Relaxed structures from a DFT study of the aqueous equilibrium [Fe(C2H6O7P2)(OH)(H2O)3] ⇌ [Fe(C2H5O7P2)(OH)(H2O)3]⁻ + H⁺; ligand, in any protonation state: 1-hydroxyethane-1,1-diphosphonate

They can include metastable forms and fragments. Learned potentials proposed many of the starting structures.

A dissolved species (2 C, 1 Fe, 12 H, 11 O and 2 P atoms, charge -1, sextet), relaxed in B3LYP-D4 in a continuum of water:
28
pbc="F F F"
Fe -0.237 -1.311 1.237
O 1.198 -0.553 -0.04
P 0.995 0.116 -1.397
O 2.248 0.451 -2.132
O 0.082 -0.928 -2.249
C -0.135 1.576 -1.259
C 0.677 2.873 -1.198
O -0.936 1.552 -2.461
P -1.311 1.474 0.195
O -1.512 -0.05 0.513
O -0.658 2.147 1.392
O -2.589 2.084 -0.328
H 0.007 3.735 -1.057
H 1.396 2.853 -0.366
H 1.232 3.007 -2.137
O -0.544 -2.754 -0.336
O -1.35 -2.281 2.389
O 1.494 -2.437 1.923
O 0.378 0.154 2.664
H 1.326 -3.364 2.16
H 1.344 0.229 2.727
H -1.048 -3.141 2.718
H -1.437 -3.135 -0.324
H 2.205 -2.455 1.261
H -1.831 1.843 -2.197
H -0.587 -0.442 -2.774
H 0.048 1.031 2.272
H -0.455 -2.274 -1.192

A dissolved species (2 C, 1 Fe, 12 H, 11 O and 2 P atoms, charge -1, sextet), relaxed in B3LYP-D4 in a continuum of water:
28
pbc="F F F"
Fe -1.324 0.612 1.084
O -0.522 0.577 -0.845
P 0.989 0.704 -1.045
O 1.604 1.894 -0.357
O 1.29 0.749 -2.624
C 1.768 -0.885 -0.546
C 1.516 -1.975 -1.593
O 3.179 -0.659 -0.417
P 1.104 -1.422 1.14
O 0.314 -0.196 1.724
O 0.13 -2.572 0.937
O 2.346 -1.707 1.947
H 0.445 -2.079 -1.816
H 1.889 -2.942 -1.225
H 2.047 -1.727 -2.524
O -2.977 1.458 -0.025
O -2.289 0.798 2.675
O -0.377 2.54 1.277
O -2.12 -1.322 0.604
H 1.175 1.629 -3.022
H 3.422 -0.966 0.479
H -2.709 1.832 -0.881
H -3.487 2.15 0.426
H -3.222 1.059 2.634
H -0.914 3.275 0.94
H 0.43 2.488 0.688
H -1.32 -1.939 0.693
H -2.388 -1.372 -0.328

A dissolved species (2 C, 1 Fe, 14 H, 12 O and 2 P atoms, charge -1, sextet), relaxed in B3LYP-D4 in a continuum of water:
31
pbc="F F F"
Fe -0.195 -2.059 0.512
O -0.092 3.254 1.452
P -0.777 2.385 0.449
O -1.835 3.344 -0.331
O -1.555 1.186 0.972
C 0.366 1.859 -0.915
C 1.103 3.085 -1.456
O -0.452 1.335 -1.982
P 1.579 0.526 -0.406
O 0.73 -0.777 -0.618
O 2.758 0.56 -1.343
O 1.907 0.688 1.075
H 0.39 3.872 -1.745
H 1.692 2.803 -2.339
H 1.785 3.496 -0.699
O -1.044 -3.403 1.504
O -1.989 -1.118 -0.082
O 1.751 -2.81 1.061
O -0.018 -0.707 2.137
O -0.247 -3.365 -1.179
H -2.4 2.862 -0.959
H -0.638 0.403 -1.777
H -1.227 -3.22 2.438
H -1.925 -0.155 0.224
H -2.774 -1.493 0.35
H 2.441 -2.128 1.132
H 1.776 -3.303 1.898
H -0.706 -0.014 1.966
H 0.821 -0.189 1.905
H -0.985 -3.997 -1.202
H -0.242 -2.922 -2.044

A dissolved species (2 C, 1 Fe, 10 H, 10 O and 2 P atoms, charge -1, sextet), relaxed in B3LYP-D4 in a continuum of water:
25
pbc="F F F"
Fe -0.17 2.019 0.066
O -0.635 0.644 -1.25
P -1.189 -0.711 -0.761
O -1.507 -1.475 -2.132
O -2.396 -0.616 0.121
C 0.191 -1.619 0.063
C 1.199 -2.115 -0.977
O -0.39 -2.744 0.737
P 1.047 -0.535 1.358
O 0.186 0.784 1.48
O 2.421 -0.153 0.836
O 0.976 -1.342 2.627
H 2.06 -2.579 -0.475
H 0.725 -2.864 -1.627
H 1.567 -1.289 -1.602
O 1.841 1.954 -0.559
O -0.115 3.864 0.171
O -2.276 2.037 0.546
H -1.997 -2.309 -2.027
H -0.153 -2.654 1.681
H 2.245 1.162 -0.067
H 2.353 2.739 -0.307
H -0.956 4.346 0.132
H -2.474 2.371 1.436
H -2.555 1.083 0.529

A dissolved species (2 C, 1 Fe, 10 H, 10 O and 2 P atoms, charge -1, sextet), relaxed in B3LYP-D4 in a continuum of water:
25
pbc="F F F"
Fe 0.091 0.609 1.293
O 1.281 1.193 -0.265
P 0.089 1.086 -1.278
O -1.101 1.224 -0.275
O 0.11 2.02 -2.443
C 0.026 -0.677 -1.865
C 1.362 -1.067 -2.5
O -1.047 -0.792 -2.817
P -0.407 -1.839 -0.453
O 0.397 -1.218 0.761
O 0.096 -3.217 -0.781
O -1.89 -1.72 -0.13
H 1.291 -2.074 -2.936
H 2.171 -1.067 -1.755
H 1.628 -0.357 -3.299
O -1.741 -0.175 2.052
O -0.261 2.461 2.236
O 1.466 0.379 2.846
H -0.822 -0.262 -3.599
H -2.454 0.482 2.111
H -1.991 -0.794 1.296
H -0.984 2.977 1.841
H -0.403 2.481 3.198
H 1.706 -0.532 3.084
H 1.387 0.877 3.677

A dissolved species (2 C, 1 Fe, 10 H, 10 O and 2 P atoms, charge -1, sextet), relaxed in B3LYP-D4 in a continuum of water:
25
pbc="F F F"
Fe -0.231 1.992 0.062
O -0.641 0.555 -1.204
P -1.204 -0.783 -0.662
O -1.483 -1.726 -1.922
O -2.429 -0.614 0.186
C 0.163 -1.656 0.206
C 1.174 -2.221 -0.798
O -0.432 -2.731 0.945
P 1.026 -0.505 1.439
O 0.154 0.807 1.516
O 2.39 -0.136 0.882
O 0.981 -1.26 2.741
H 0.7 -3.009 -1.4
H 1.549 -1.438 -1.472
H 2.029 -2.655 -0.26
O 1.797 1.944 -0.539
O -0.33 3.831 -0.13
O -2.266 1.99 0.726
H -2.345 -1.58 -2.351
H -0.165 -2.605 1.878
H 2.202 1.162 -0.033
H 2.302 2.736 -0.292
H 0.486 4.319 -0.32
H -2.561 1.044 0.604
H -2.866 2.539 0.196

A dissolved species (2 C, 1 Fe, 10 H, 10 O and 2 P atoms, charge -1, sextet), relaxed in B3LYP-D4 in a continuum of water:
25
pbc="F F F"
Fe 0.237 -0.195 1.941
O -1.425 0.227 1.065
P -1.744 -0.069 -0.447
O -3.151 0.31 -0.797
O -1.313 -1.513 -0.747
C -0.558 1.033 -1.376
C -0.833 0.982 -2.882
O -0.656 2.374 -0.878
P 1.175 0.507 -1.02
O 1.343 0.515 0.519
O 2.205 1.301 -1.741
O 1.201 -1.011 -1.517
H -0.104 1.6 -3.426
H -1.843 1.372 -3.081
H -0.78 -0.047 -3.265
O -0.229 -2.183 1.555
O -0.058 0.637 3.561
O 2.094 -1.099 2.663
H -1.538 2.719 -1.089
H 0.335 -1.456 -1.289
H 0.538 -2.775 1.486
H -0.676 -2.157 0.652
H 0.678 0.686 4.191
H 2.218 -1.09 3.627
H 2.883 -0.668 2.292

A dissolved species (2 C, 1 Fe, 10 H, 10 O and 2 P atoms, charge -1, sextet), relaxed in B3LYP-D4 in a continuum of water:
25
pbc="F F F"
Fe -0.061 -1.454 1.431
O 1.37 -0.836 0.256
P 1.2 -0.268 -1.168
O 2.481 0.066 -1.843
O 0.373 -1.412 -1.963
C 0 1.148 -1.184
C 0.757 2.479 -1.195
O -0.731 0.986 -2.418
P -1.251 1.134 0.215
O -1.428 -0.372 0.655
O -0.67 1.915 1.381
O -2.514 1.655 -0.416
H 1.353 2.557 -2.115
H 0.047 3.318 -1.161
H 1.432 2.559 -0.331
O -0.569 -3.012 0.05
O -0.077 -2.737 2.768
O 0.458 0.08 2.788
H 0.053 0.917 2.372
H 0.058 -2.445 3.683
H -0.334 -2.68 -0.846
H -1.652 1.258 -2.232
H -0.272 -0.998 -2.573
H 0.063 -0.017 3.67
H -0.083 -3.844 0.171

A dissolved species (2 C, 1 Fe, 8 H, 9 O and 2 P atoms, charge -1, sextet), relaxed in B3LYP-D4 in a continuum of water:
22
pbc="F F F"
Fe 0.361 1.751 -1.525
O 0.595 -0.159 -1.802
P 0.645 -1.235 -0.699
O 1.995 -1.569 -0.159
O -0.018 -2.556 -1.297
C -0.441 -0.643 0.684
C -0.663 -1.767 1.699
O -1.724 -0.246 0.209
P 0.437 0.784 1.498
O 0.777 1.78 0.362
O 1.815 0.155 2.01
O -0.31 1.359 2.643
H 0.287 -2.163 2.078
H -1.252 -1.387 2.547
H -1.222 -2.584 1.222
O 1.436 2.837 -2.536
O -1.499 1.844 -1.603
H 1.028 3.493 -3.124
H -1.926 2.667 -1.315
H 2.206 -0.457 1.338
H -1.691 0.511 -0.425
H -0.837 -2.414 -1.804

A dissolved species (2 C, 1 Fe, 10 H, 10 O and 2 P atoms, charge -1, sextet), relaxed in B3LYP-D4 in a continuum of water:
25
pbc="F F F"
Fe -0.034 -1.466 1.44
O 1.405 -0.835 0.271
P 1.258 -0.21 -1.13
O 2.549 0.146 -1.776
O 0.44 -1.32 -1.981
C 0.062 1.21 -1.107
C 0.823 2.538 -1.088
O -0.677 1.082 -2.34
P -1.181 1.167 0.298
O -1.383 -0.352 0.684
O -0.578 1.896 1.486
O -2.44 1.728 -0.307
H 1.415 2.638 -2.008
H 0.115 3.378 -1.03
H 1.501 2.596 -0.225
O -0.3 -3.04 0
O -0.364 -2.676 2.801
O 0.535 0.008 2.831
H 0.145 0.864 2.442
H -0.246 -3.621 2.613
H -1.173 -3.464 0.016
H -1.592 1.368 -2.147
H -0.221 -0.883 -2.559
H 0.138 -0.113 3.709
H -0.194 -2.64 -0.893

A dissolved species (2 C, 1 Fe, 8 H, 9 O and 2 P atoms, charge -1, sextet), relaxed in B3LYP-D4 in a continuum of water:
22
pbc="F F F"
Fe 0.448 1.824 -1.414
O 0.388 -0.087 -1.812
P 0.386 -1.231 -0.78
O 1.717 -1.801 -0.42
O -0.539 -2.394 -1.36
C -0.435 -0.583 0.753
C -0.699 -1.729 1.732
O -1.693 0.018 0.46
P 0.726 0.652 1.522
O 1.051 1.679 0.409
O 2.058 -0.184 1.809
O 0.214 1.234 2.786
H 0.222 -2.272 1.976
H -1.13 -1.328 2.661
H -1.418 -2.432 1.287
O 1.545 2.78 -2.527
O -1.351 2.246 -1.174
H 1.159 3.452 -3.111
H -1.922 2.254 -1.96
H 2.266 -0.808 1.069
H -1.624 0.803 -0.137
H -1.37 -2.095 -1.769

A dissolved species (2 C, 1 Fe, 12 H, 11 O and 2 P atoms, charge -1, sextet), relaxed in B3LYP-D4 in a continuum of water:
28
pbc="F F F"
Fe -1.139 0.445 1.822
O -1.026 -1.051 0.317
P 0.238 -1.619 -0.296
O 1.322 -2.039 0.661
O -0.271 -2.839 -1.199
C 1.002 -0.352 -1.424
C 0.7 -0.595 -2.9
O 2.425 -0.374 -1.231
P 0.407 1.323 -0.894
O 0.378 1.359 0.628
O 1.555 2.312 -1.426
O -0.87 1.719 -1.576
H 1.126 -1.559 -3.213
H 1.149 0.202 -3.513
H -0.382 -0.609 -3.084
O 0.485 -0.644 2.797
O -2.534 -0.531 2.655
O -2.534 1.456 0.485
O -1.014 1.863 3.071
H -0.366 2.543 2.833
H -2.89 -0.106 3.45
H -2.062 1.609 -0.381
H 0.941 -1.216 2.125
H 2.451 2.049 -1.147
H 2.604 -0.815 -0.379
H -3.29 0.883 0.279
H 1.16 -0.029 3.124
H 0.435 -3.387 -1.584

A dissolved species (2 C, 1 Fe, 8 H, 9 O and 2 P atoms, charge -1, sextet), relaxed in B3LYP-D4 in a continuum of water:
22
pbc="F F F"
Fe 1.014 1.421 -0.477
O 0.365 0.046 -1.676
P -0.665 -1.009 -1.17
O 0.047 -2.418 -1.058
O -1.903 -1.101 -1.99
C -0.942 -0.438 0.576
C -2.205 -1.003 1.2
O -0.986 1.017 0.481
P 0.597 -0.722 1.623
O 1.527 0.433 1.066
O 1.15 -2.082 1.226
O 0.28 -0.515 3.072
H -2.134 -2.099 1.265
H -3.084 -0.75 0.588
H -2.343 -0.6 2.213
O 2.94 1.414 -1.322
O 0.813 3.241 -0.498
H 0.361 3.664 -1.245
H 3.247 0.56 -1.673
H -1.792 1.315 0.022
H 0.608 -2.446 -0.202
H 3.103 2.07 -2.021

A dissolved species (2 C, 1 Fe, 12 H, 11 O and 2 P atoms, charge -1, sextet), relaxed in B3LYP-D4 in a continuum of water:
28
pbc="F F F"
Fe -1.085 0.385 1.821
O -1.013 -1.086 0.305
P 0.239 -1.687 -0.309
O 1.317 -2.12 0.644
O -0.169 -2.966 -1.179
C 1.003 -0.437 -1.454
C 0.656 -0.668 -2.923
O 2.43 -0.5 -1.303
P 0.459 1.249 -0.904
O 0.465 1.279 0.617
O 1.613 2.218 -1.461
O -0.824 1.672 -1.561
H 1.063 -1.635 -3.252
H 1.091 0.128 -3.544
H -0.432 -0.672 -3.075
O 0.562 -0.685 2.78
O -2.43 -0.601 2.722
O -2.502 1.349 0.472
O -0.97 1.842 3.024
H -0.347 2.53 2.745
H -2.723 -0.199 3.555
H -2.795 2.202 0.83
H 0.987 -1.275 2.101
H 2.509 1.953 -1.186
H 2.624 -0.911 -0.441
H -2.006 1.561 -0.369
H 1.254 -0.064 3.058
H -0.976 -2.863 -1.714

A dissolved species (2 C, 1 Fe, 12 H, 11 O and 2 P atoms, charge -1, sextet), relaxed in B3LYP-D4 in a continuum of water:
28
pbc="F F F"
Fe -0.916 1.001 2.102
O -1.333 -1.744 -0.252
P 0.153 -1.929 -0.331
O 0.968 -1.977 0.936
O 0.512 -3.303 -1.101
C 0.893 -0.592 -1.387
C 0.654 -0.824 -2.879
O 2.31 -0.562 -1.157
P 0.235 1.07 -0.906
O 0.358 1.203 0.617
O 1.282 2.089 -1.567
O -1.118 1.385 -1.46
H 1.151 -1.753 -3.192
H 1.067 0.008 -3.469
H -0.419 -0.906 -3.094
O 0.582 -0.312 2.933
O -2.153 -0.375 2.046
O -2.157 2.336 0.867
O -1.057 2.068 3.615
H -0.732 2.98 3.556
H -1.989 -0.945 1.259
H -1.989 2.073 -0.074
H 0.779 -0.974 2.201
H 2.21 1.914 -1.329
H 2.471 -0.76 -0.218
H -3.104 2.191 1.024
H 1.42 0.146 3.107
H -0.078 -3.508 -1.846
